Relaxed crystal structures

Li32Ta31SiO64 (Cm), relaxed in r2SCAN:
{"group": "Cm", "cell": {"a": 20.043, "b": 11.53, "c": 10.511, "beta": 90.04}, "sites": [["Li", "2a", 0, 0, 0], ["Li", "2a", 0.0002, 0, 0.4995], ["Li", "2a", 0.2474, 0, 0.4935], ["Li", "2a", 0.255, 0, 0.9892], ["Li", "2a", 0.5014, 0, 0.4962], ["Li", "2a", 0.503, 0, 0.0019], ["Li", "2a", 0.7504, 0, 0.498], ["Li", "2a", 0.7507, 0, 0.9989], ["Li", "4b", 0.0009, 0.25, 0.4997], ["Li", "4b", 0.1252, 0.125, 0.4994], ["Li", "4b", 0.1258, 0.1245, 0.001], ["Li", "4b", 0.1255, 0.3754, 0.4982], ["Li", "4b", 0.1257, 0.3748, 0.9988], ["Li", "4b", 0.2501, 0.251, 0.496], ["Li", "4b", 0.2507, 0.2496, 0.0009], ["Li", "4b", 0.3738, 0.1147, 0.9867], ["Li", "4b", 0.3749, 0.373, 0], ["Li", "4b", 0.3753, 0.375, 0.5001], ["Li", "4b", 0.3789, 0.1317, 0.4889], ["Li", "4b", 0.4999, 0.2481, 0], ["Ta", "2a", 0.0834, 0, 0.7503], ["Ta", "2a", 0.1674, 0, 0.2491], ["Ta", "2a", 0.4176, 0, 0.2474], ["Ta", "2a", 0.5843, 0, 0.7477], ["Ta", "2a", 0.6675, 0, 0.2494], ["Ta", "2a", 0.8338, 0, 0.7486], ["Ta", "2a", 0.9174, 0, 0.2496], ["Ta", "4b", 0.0424, 0.1249, 0.2497], ["Ta", "4b", 0.0426, 0.3748, 0.2494], ["Ta", "4b", 0.0833, 0.2501, 0.7485], ["Ta", "4b", 0.1674, 0.25, 0.2496], ["Ta", "4b", 0.209, 0.1262, 0.7531], ["Ta", "4b", 0.2092, 0.3749, 0.7477], ["Ta", "4b", 0.2925, 0.125, 0.2478], ["Ta", "4b", 0.2924, 0.3751, 0.2494], ["Ta", "4b", 0.3333, 0.2441, 0.7526], ["Ta", "4b", 0.4175, 0.2502, 0.2484], ["Ta", "4b", 0.4582, 0.1216, 0.7523], ["Ta", "4b", 0.458, 0.3738, 0.75], ["Si", "2a", 0.3425, 0, 0.693], ["O", "2a", 0.0839, 0, 0.1225], ["O", "2a", 0.0842, 0, 0.3772], ["O", "2a", 0.1667, 0, 0.878], ["O", "2a", 0.1677, 0, 0.6261], ["O", "2a", 0.3341, 0, 0.1206], ["O", "2a", 0.3344, 0, 0.374], ["O", "2a", 0.4172, 0, 0.6069], ["O", "2a", 0.4308, 0, 0.8893], ["O", "2a", 0.5844, 0, 0.1222], ["O", "2a", 0.5842, 0, 0.3767], ["O", "2a", 0.6676, 0, 0.62], ["O", "2a", 0.6677, 0, 0.874], ["O", "2a", 0.834, 0, 0.1224], ["O", "2a", 0.834, 0, 0.377], ["O", "2a", 0.9168, 0, 0.6229], ["O", "2a", 0.9167, 0, 0.8761], ["O", "4b", 0.0414, 0.3752, 0.6224], ["O", "4b", 0.0415, 0.125, 0.6228], ["O", "4b", 0.0415, 0.1254, 0.8764], ["O", "4b", 0.0441, 0.3742, 0.8746], ["O", "4b", 0.0842, 0.2499, 0.1224], ["O", "4b", 0.0842, 0.25, 0.3771], ["O", "4b", 0.1659, 0.2515, 0.8742], ["O", "4b", 0.1677, 0.2482, 0.6227], ["O", "4b", 0.2084, 0.1254, 0.1232], ["O", "4b", 0.2093, 0.1249, 0.3765], ["O", "4b", 0.209, 0.3751, 0.1222], ["O", "4b", 0.2092, 0.3749, 0.377], ["O", "4b", 0.2853, 0.1357, 0.8839], ["O", "4b", 0.2921, 0.3755, 0.8744], ["O", "4b", 0.2933, 0.1126, 0.6199], ["O", "4b", 0.2928, 0.3713, 0.6228], ["O", "4b", 0.3342, 0.2497, 0.3762], ["O", "4b", 0.334, 0.251, 0.1228], ["O", "4b", 0.4161, 0.248, 0.6243], ["O", "4b", 0.4162, 0.2482, 0.8779], ["O", "4b", 0.4592, 0.1253, 0.3754], ["O", "4b", 0.4591, 0.3753, 0.1222], ["O", "4b", 0.459, 0.3748, 0.3768], ["O", "4b", 0.4598, 0.1259, 0.1231]]}

Li32Ta31SbO64 (P-6m2), relaxed in r2SCAN:
{"group": "P-6m2", "cell": {"a": 11.593, "c": 10.51}, "sites": [["Li", "2g", 0, 0, 0.2496], ["Li", "6n", 0.2501, 0.7499, 0.2497], ["Li", "6n", 0.4984, 0.5016, 0.2466], ["Li", "6n", 0.7505, 0.2495, 0.25], ["Li", "12o", 0.2506, 0.0002, 0.2493], ["Ta", "1c", "1/3", "2/3", 0], ["Ta", "3j", 0.0833, 0.9167, 0], ["Ta", "3j", 0.5833, 0.4167, 0], ["Ta", "3j", 0.8335, 0.1665, 0], ["Ta", "3k", 0.1665, 0.8335, 0.5], ["Ta", "3k", 0.4157, 0.5843, 0.5], ["Ta", "3k", 0.9162, 0.0838, 0.5], ["Ta", "6l", 0.0834, 0.4165, 0], ["Ta", "6m", 0.4175, 0.0805, 0.5], ["Sb", "1f", "2/3", "1/3", 0.5], ["O", "2h", "1/3", "2/3", 0.3719], ["O", "2i", "2/3", "1/3", 0.1271], ["O", "6n", 0.0831, 0.9169, 0.3735], ["O", "6n", 0.1667, 0.8333, 0.1271], ["O", "6n", 0.4166, 0.5834, 0.1271], ["O", "6n", 0.5719, 0.4281, 0.3618], ["O", "6n", 0.8324, 0.1676, 0.3748], ["O", "6n", 0.9167, 0.0833, 0.1272], ["O", "12o", 0.0856, 0.4169, 0.3746], ["O", "12o", 0.4157, 0.0829, 0.1261]]}

Li32RuTa31O64 (Amm2), relaxed in r2SCAN:
{"group": "Amm2", "cell": {"a": 10.48, "b": 11.56, "c": 20.077}, "sites": [["Li", "4c", 0.2454, 0, 0], ["Li", "4c", 0.2501, 0, 0.2518], ["Li", "4c", 0.2507, 0, 0.502], ["Li", "4c", 0.2528, 0, 0.7505], ["Li", "8f", 0.2474, 0.1232, 0.8772], ["Li", "8f", 0.2503, 0.1244, 0.1263], ["Li", "8f", 0.2509, 0.1258, 0.377], ["Li", "8f", 0.2505, 0.1256, 0.6262], ["Li", "8f", 0.2511, 0.2494, 0.0021], ["Li", "8f", 0.2508, 0.2498, 0.7518], ["Ru", "2a", 0, 0, 0.9135], ["Ta", "2a", 0, 0, 0.1689], ["Ta", "2a", 0, 0, 0.4183], ["Ta", "2a", 0, 0, 0.6672], ["Ta", "2b", 0.5, 0, 0.0848], ["Ta", "2b", 0.5, 0, 0.3349], ["Ta", "2b", 0.5, 0, 0.5849], ["Ta", "2b", 0.5, 0, 0.8348], ["Ta", "4d", 0, 0.1214, 0.7915], ["Ta", "4d", 0, 0.1252, 0.0434], ["Ta", "4d", 0, 0.1247, 0.5438], ["Ta", "4d", 0, 0.1263, 0.2942], ["Ta", "4d", 0, 0.2492, 0.1683], ["Ta", "4d", 0, 0.2493, 0.9211], ["Ta", "4e", 0.5, 0.125, 0.2099], ["Ta", "4e", 0.5, 0.125, 0.4599], ["Ta", "4e", 0.5, 0.1251, 0.7098], ["Ta", "4e", 0.5, 0.125, 0.9599], ["Ta", "4e", 0.5, 0.2499, 0.0849], ["Ta", "4e", 0.5, 0.25, 0.3349], ["O", "4c", 0.1271, 0, 0.0855], ["O", "4c", 0.1268, 0, 0.3354], ["O", "4c", 0.1281, 0, 0.5849], ["O", "4c", 0.1331, 0, 0.8258], ["O", "4c", 0.3724, 0, 0.9181], ["O", "4c", 0.3727, 0, 0.1683], ["O", "4c", 0.3725, 0, 0.4183], ["O", "4c", 0.3726, 0, 0.6681], ["O", "8f", 0.1252, 0.2463, 0.8363], ["O", "8f", 0.1257, 0.1244, 0.4602], ["O", "8f", 0.1259, 0.1257, 0.7092], ["O", "8f", 0.127, 0.1252, 0.211], ["O", "8f", 0.1271, 0.2498, 0.5858], ["O", "8f", 0.1302, 0.1344, 0.963], ["O", "8f", 0.3725, 0.125, 0.2933], ["O", "8f", 0.3732, 0.125, 0.0433], ["O", "8f", 0.3726, 0.125, 0.5432], ["O", "8f", 0.3732, 0.1254, 0.793], ["O", "8f", 0.3727, 0.25, 0.1682], ["O", "8f", 0.3731, 0.2497, 0.4181]]}

Li32Ta31MoO64 (Cm), relaxed in r2SCAN:
{"group": "Cm", "cell": {"a": 20.048, "b": 11.558, "c": 10.481, "beta": 90.13}, "sites": [["Li", "2a", 0, 0, 0], ["Li", "2a", 0.0002, 0, 0.5], ["Li", "2a", 0.25, 0, 0.0002], ["Li", "2a", 0.2498, 0, 0.4995], ["Li", "2a", 0.4977, 0, 0.0026], ["Li", "2a", 0.5, 0, 0.5009], ["Li", "2a", 0.749, 0, 0.9977], ["Li", "2a", 0.75, 0, 0.4989], ["Li", "4b", 0.0003, 0.2506, 0.5007], ["Li", "4b", 0.1227, 0.3805, 0.9962], ["Li", "4b", 0.125, 0.1249, 0.4998], ["Li", "4b", 0.1248, 0.1264, 0.0004], ["Li", "4b", 0.125, 0.3742, 0.5], ["Li", "4b", 0.25, 0.2494, 0.4983], ["Li", "4b", 0.2495, 0.2504, 0.0002], ["Li", "4b", 0.3747, 0.1253, 0.0001], ["Li", "4b", 0.3749, 0.1248, 0.4997], ["Li", "4b", 0.3751, 0.375, 0.4989], ["Li", "4b", 0.3748, 0.3752, 0.9997], ["Li", "4b", 0.4998, 0.2494, 0.0006], ["Ta", "2a", 0.0831, 0, 0.2499], ["Ta", "2a", 0.1665, 0, 0.7504], ["Ta", "2a", 0.333, 0, 0.25], ["Ta", "2a", 0.4162, 0, 0.7502], ["Ta", "2a", 0.583, 0, 0.2503], ["Ta", "2a", 0.833, 0, 0.2492], ["Ta", "2a", 0.9169, 0, 0.7494], ["Ta", "4b", 0.042, 0.1258, 0.7504], ["Ta", "4b", 0.0416, 0.3778, 0.7529], ["Ta", "4b", 0.0831, 0.25, 0.2501], ["Ta", "4b", 0.1675, 0.2508, 0.7496], ["Ta", "4b", 0.208, 0.125, 0.2497], ["Ta", "4b", 0.208, 0.375, 0.2494], ["Ta", "4b", 0.2918, 0.1247, 0.7496], ["Ta", "4b", 0.2919, 0.3738, 0.7481], ["Ta", "4b", 0.333, 0.2501, 0.2497], ["Ta", "4b", 0.417, 0.25, 0.7497], ["Ta", "4b", 0.458, 0.1251, 0.2507], ["Ta", "4b", 0.4581, 0.375, 0.25], ["Mo", "2a", 0.6716, 0, 0.741], ["O", "2a", 0.0834, 0, 0.6232], ["O", "2a", 0.0835, 0, 0.8774], ["O", "2a", 0.1663, 0, 0.1224], ["O", "2a", 0.1666, 0, 0.3771], ["O", "2a", 0.3331, 0, 0.6221], ["O", "2a", 0.3332, 0, 0.8774], ["O", "2a", 0.4162, 0, 0.1232], ["O", "2a", 0.4164, 0, 0.3778], ["O", "2a", 0.5726, 0, 0.8884], ["O", "2a", 0.5826, 0, 0.625], ["O", "2a", 0.666, 0, 0.1222], ["O", "2a", 0.6666, 0, 0.3772], ["O", "2a", 0.8333, 0, 0.6216], ["O", "2a", 0.833, 0, 0.8752], ["O", "2a", 0.9163, 0, 0.1223], ["O", "2a", 0.9164, 0, 0.377], ["O", "4b", 0.0412, 0.1251, 0.1227], ["O", "4b", 0.0409, 0.3746, 0.1242], ["O", "4b", 0.0416, 0.1249, 0.3775], ["O", "4b", 0.0416, 0.3749, 0.3779], ["O", "4b", 0.0837, 0.2521, 0.6245], ["O", "4b", 0.0841, 0.2515, 0.8775], ["O", "4b", 0.1662, 0.25, 0.1226], ["O", "4b", 0.1665, 0.2498, 0.3768], ["O", "4b", 0.2079, 0.1245, 0.6234], ["O", "4b", 0.2085, 0.1255, 0.8766], ["O", "4b", 0.2093, 0.3743, 0.8743], ["O", "4b", 0.2098, 0.3681, 0.6184], ["O", "4b", 0.2913, 0.125, 0.1224], ["O", "4b", 0.2914, 0.1251, 0.3771], ["O", "4b", 0.2913, 0.3749, 0.122], ["O", "4b", 0.2916, 0.3751, 0.3764], ["O", "4b", 0.3334, 0.2504, 0.8761], ["O", "4b", 0.3337, 0.2494, 0.6223], ["O", "4b", 0.4163, 0.2499, 0.1228], ["O", "4b", 0.4164, 0.2502, 0.3775], ["O", "4b", 0.457, 0.1261, 0.877], ["O", "4b", 0.4586, 0.1246, 0.6239], ["O", "4b", 0.4588, 0.3748, 0.6227], ["O", "4b", 0.4585, 0.3751, 0.877]]}

Li32Ta31WO64 (Cm), relaxed in r2SCAN:
{"group": "Cm", "cell": {"a": 20.05, "b": 11.552, "c": 10.486, "beta": 90.15}, "sites": [["Li", "2a", 0, 0, 0], ["Li", "2a", 0.0002, 0, 0.5004], ["Li", "2a", 0.2472, 0, 0.5035], ["Li", "2a", 0.2499, 0, 0.0011], ["Li", "2a", 0.4996, 0, 0.4989], ["Li", "2a", 0.5004, 0, 0.9982], ["Li", "2a", 0.7503, 0, 0.5003], ["Li", "2a", 0.7506, 0, 0.0003], ["Li", "4b", 0.0002, 0.2492, 0.9986], ["Li", "4b", 0.1251, 0.1248, 0.0002], ["Li", "4b", 0.1249, 0.1254, 0.5002], ["Li", "4b", 0.1252, 0.3751, 0.4997], ["Li", "4b", 0.1255, 0.375, 0.9991], ["Li", "4b", 0.2499, 0.2494, 0.5009], ["Li", "4b", 0.2505, 0.2494, 0.0013], ["Li", "4b", 0.3722, 0.1189, 0.497], ["Li", "4b", 0.375, 0.1265, 0.9993], ["Li", "4b", 0.375, 0.3735, 0.5007], ["Li", "4b", 0.3752, 0.3752, 0.0004], ["Li", "4b", 0.4999, 0.2499, 0.5007], ["Ta", "2a", 0.0832, 0, 0.7504], ["Ta", "2a", 0.1666, 0, 0.2504], ["Ta", "2a", 0.3331, 0, 0.7508], ["Ta", "2a", 0.5832, 0, 0.7495], ["Ta", "2a", 0.6674, 0, 0.2495], ["Ta", "2a", 0.8333, 0, 0.7502], ["Ta", "2a", 0.9169, 0, 0.2509], ["Ta", "4b", 0.042, 0.1249, 0.2499], ["Ta", "4b", 0.0426, 0.3743, 0.2479], ["Ta", "4b", 0.0832, 0.2501, 0.75], ["Ta", "4b", 0.1673, 0.2498, 0.2498], ["Ta", "4b", 0.2082, 0.1251, 0.7512], ["Ta", "4b", 0.2083, 0.375, 0.7504], ["Ta", "4b", 0.2921, 0.1224, 0.2539], ["Ta", "4b", 0.2923, 0.3742, 0.2509], ["Ta", "4b", 0.3332, 0.2501, 0.7505], ["Ta", "4b", 0.4174, 0.2487, 0.2499], ["Ta", "4b", 0.4581, 0.125, 0.7496], ["Ta", "4b", 0.4582, 0.375, 0.7499], ["W", "2a", 0.4213, 0, 0.241], ["O", "2a", 0.0832, 0, 0.1225], ["O", "2a", 0.0834, 0, 0.3775], ["O", "2a", 0.1663, 0, 0.6237], ["O", "2a", 0.1665, 0, 0.8782], ["O", "2a", 0.3219, 0, 0.3912], ["O", "2a", 0.3352, 0, 0.1251], ["O", "2a", 0.4161, 0, 0.6226], ["O", "2a", 0.4168, 0, 0.8773], ["O", "2a", 0.584, 0, 0.1212], ["O", "2a", 0.5837, 0, 0.3753], ["O", "2a", 0.6665, 0, 0.6227], ["O", "2a", 0.6666, 0, 0.8773], ["O", "2a", 0.8337, 0, 0.1237], ["O", "2a", 0.8339, 0, 0.3778], ["O", "2a", 0.9164, 0, 0.6228], ["O", "2a", 0.9168, 0, 0.8774], ["O", "4b", 0.0415, 0.125, 0.6227], ["O", "4b", 0.0414, 0.3749, 0.6221], ["O", "4b", 0.0416, 0.1251, 0.8774], ["O", "4b", 0.0417, 0.3751, 0.8766], ["O", "4b", 0.0839, 0.2494, 0.1223], ["O", "4b", 0.0836, 0.2507, 0.3763], ["O", "4b", 0.1665, 0.2499, 0.6232], ["O", "4b", 0.1666, 0.2502, 0.8778], ["O", "4b", 0.2071, 0.1262, 0.3776], ["O", "4b", 0.209, 0.1243, 0.1239], ["O", "4b", 0.2092, 0.3747, 0.123], ["O", "4b", 0.2088, 0.3751, 0.3773], ["O", "4b", 0.291, 0.1255, 0.6249], ["O", "4b", 0.2914, 0.3749, 0.6232], ["O", "4b", 0.2918, 0.1251, 0.8784], ["O", "4b", 0.2918, 0.3751, 0.8778], ["O", "4b", 0.3338, 0.2483, 0.1248], ["O", "4b", 0.3343, 0.2491, 0.3785], ["O", "4b", 0.4164, 0.2499, 0.6229], ["O", "4b", 0.4168, 0.2502, 0.8771], ["O", "4b", 0.4581, 0.3753, 0.1238], ["O", "4b", 0.4593, 0.1222, 0.3735], ["O", "4b", 0.4595, 0.1305, 0.1185], ["O", "4b", 0.4588, 0.3739, 0.3771]]}

Li32MnTa31O64 (P-6m2), relaxed in r2SCAN:
{"group": "P-6m2", "cell": {"a": 11.566, "c": 10.469}, "sites": [["Li", "2g", 0, 0, 0.2501], ["Li", "6n", 0.252, 0.748, 0.2456], ["Li", "6n", 0.4993, 0.5007, 0.2505], ["Li", "6n", 0.7499, 0.2501, 0.2507], ["Li", "12o", 0.0007, 0.2508, 0.2507], ["Mn", "1c", "1/3", "2/3", 0], ["Ta", "1f", "2/3", "1/3", 0.5], ["Ta", "3j", 0.0838, 0.9162, 0], ["Ta", "3j", 0.5838, 0.4162, 0], ["Ta", "3j", 0.8337, 0.1663, 0], ["Ta", "3k", 0.1668, 0.8332, 0.5], ["Ta", "3k", 0.4167, 0.5833, 0.5], ["Ta", "3k", 0.9167, 0.0833, 0.5], ["Ta", "6l", 0.0821, 0.4186, 0], ["Ta", "6m", 0.4167, 0.0833, 0.5], ["O", "2h", "1/3", "2/3", 0.3724], ["O", "2i", "2/3", "1/3", 0.1279], ["O", "6n", 0.0834, 0.9166, 0.3725], ["O", "6n", 0.1681, 0.8319, 0.1261], ["O", "6n", 0.4205, 0.5795, 0.1275], ["O", "6n", 0.5833, 0.4167, 0.3725], ["O", "6n", 0.8333, 0.1667, 0.3725], ["O", "6n", 0.9168, 0.0832, 0.1273], ["O", "12o", 0.0832, 0.4165, 0.3728], ["O", "12o", 0.4166, 0.0838, 0.1265]]}

Li32TiTa31O64 (P-6m2), relaxed in r2SCAN:
{"group": "P-6m2", "cell": {"a": 11.567, "c": 10.457}, "sites": [["Li", "2g", 0, 0, 0.2498], ["Li", "6n", 0.2517, 0.7483, 0.2458], ["Li", "6n", 0.4992, 0.5008, 0.249], ["Li", "6n", 0.75, 0.25, 0.2499], ["Li", "12o", 0.0007, 0.2509, 0.2497], ["Ti", "1c", "1/3", "2/3", 0], ["Ta", "1f", "2/3", "1/3", 0.5], ["Ta", "3j", 0.0836, 0.9164, 0], ["Ta", "3j", 0.5833, 0.4167, 0], ["Ta", "3j", 0.8334, 0.1666, 0], ["Ta", "3k", 0.1668, 0.8332, 0.5], ["Ta", "3k", 0.4167, 0.5833, 0.5], ["Ta", "3k", 0.9166, 0.0834, 0.5], ["Ta", "6l", 0.0841, 0.4182, 0], ["Ta", "6m", 0.4167, 0.0833, 0.5], ["O", "2h", "1/3", "2/3", 0.3727], ["O", "2i", "2/3", "1/3", 0.1272], ["O", "6n", 0.0834, 0.9166, 0.3727], ["O", "6n", 0.1669, 0.8331, 0.127], ["O", "6n", 0.4169, 0.5831, 0.1254], ["O", "6n", 0.5833, 0.4167, 0.3727], ["O", "6n", 0.8333, 0.1667, 0.3726], ["O", "6n", 0.9167, 0.0833, 0.127], ["O", "12o", 0.0833, 0.4167, 0.3727], ["O", "12o", 0.4168, 0.0835, 0.1269]]}

Li32Ta31VO64 (P-6m2), relaxed in r2SCAN:
{"group": "P-6m2", "cell": {"a": 11.547, "c": 10.468}, "sites": [["Li", "2g", 0, 0, 0.2501], ["Li", "6n", 0.25, 0.75, 0.2497], ["Li", "6n", 0.5003, 0.4997, 0.2497], ["Li", "6n", 0.7483, 0.2517, 0.2531], ["Li", "12o", 0.2507, 0.0006, 0.2499], ["Ta", "1c", "1/3", "2/3", 0], ["Ta", "3j", 0.0834, 0.9166, 0], ["Ta", "3j", 0.5833, 0.4167, 0], ["Ta", "3j", 0.8332, 0.1668, 0], ["Ta", "3k", 0.1665, 0.8335, 0.5], ["Ta", "3k", 0.4167, 0.5833, 0.5], ["Ta", "3k", 0.9163, 0.0837, 0.5], ["Ta", "6l", 0.0833, 0.4167, 0], ["Ta", "6m", 0.4192, 0.0846, 0.5], ["V", "1f", "2/3", "1/3", 0.5], ["O", "2h", "1/3", "2/3", 0.3726], ["O", "2i", "2/3", "1/3", 0.1276], ["O", "6n", 0.0833, 0.9167, 0.3725], ["O", "6n", 0.1667, 0.8333, 0.1275], ["O", "6n", 0.4167, 0.5833, 0.1276], ["O", "6n", 0.5842, 0.4158, 0.3754], ["O", "6n", 0.8322, 0.1678, 0.373], ["O", "6n", 0.9166, 0.0834, 0.1275], ["O", "12o", 0.0826, 0.4164, 0.373], ["O", "12o", 0.4168, 0.0833, 0.1275]]}

Li32Ta31NbO64 (P-6m2), relaxed in r2SCAN:
{"group": "P-6m2", "cell": {"a": 11.565, "c": 10.479}, "sites": [["Li", "2g", 0, 0, 0.25], ["Li", "6n", 0.25, 0.75, 0.2499], ["Li", "6n", 0.5001, 0.4999, 0.25], ["Li", "6n", 0.7498, 0.2502, 0.2504], ["Li", "12o", 0.2501, 0.0001, 0.2499], ["Ta", "1c", "1/3", "2/3", 0], ["Ta", "3j", 0.0833, 0.9167, 0], ["Ta", "3j", 0.5833, 0.4167, 0], ["Ta", "3j", 0.8333, 0.1667, 0], ["Ta", "3k", 0.1666, 0.8334, 0.5], ["Ta", "3k", 0.4165, 0.5835, 0.5], ["Ta", "3k", 0.9166, 0.0834, 0.5], ["Ta", "6l", 0.0833, 0.4167, 0], ["Ta", "6m", 0.417, 0.083, 0.5], ["Nb", "1f", "2/3", "1/3", 0.5], ["O", "2h", "1/3", "2/3", 0.3725], ["O", "2i", "2/3", "1/3", 0.1274], ["O", "6n", 0.0833, 0.9167, 0.3727], ["O", "6n", 0.1667, 0.8333, 0.1273], ["O", "6n", 0.4167, 0.5833, 0.1273], ["O", "6n", 0.5821, 0.4179, 0.3724], ["O", "6n", 0.8331, 0.1669, 0.373], ["O", "6n", 0.9167, 0.0833, 0.1273], ["O", "12o", 0.0835, 0.4167, 0.3729], ["O", "12o", 0.4166, 0.0833, 0.1272]]}
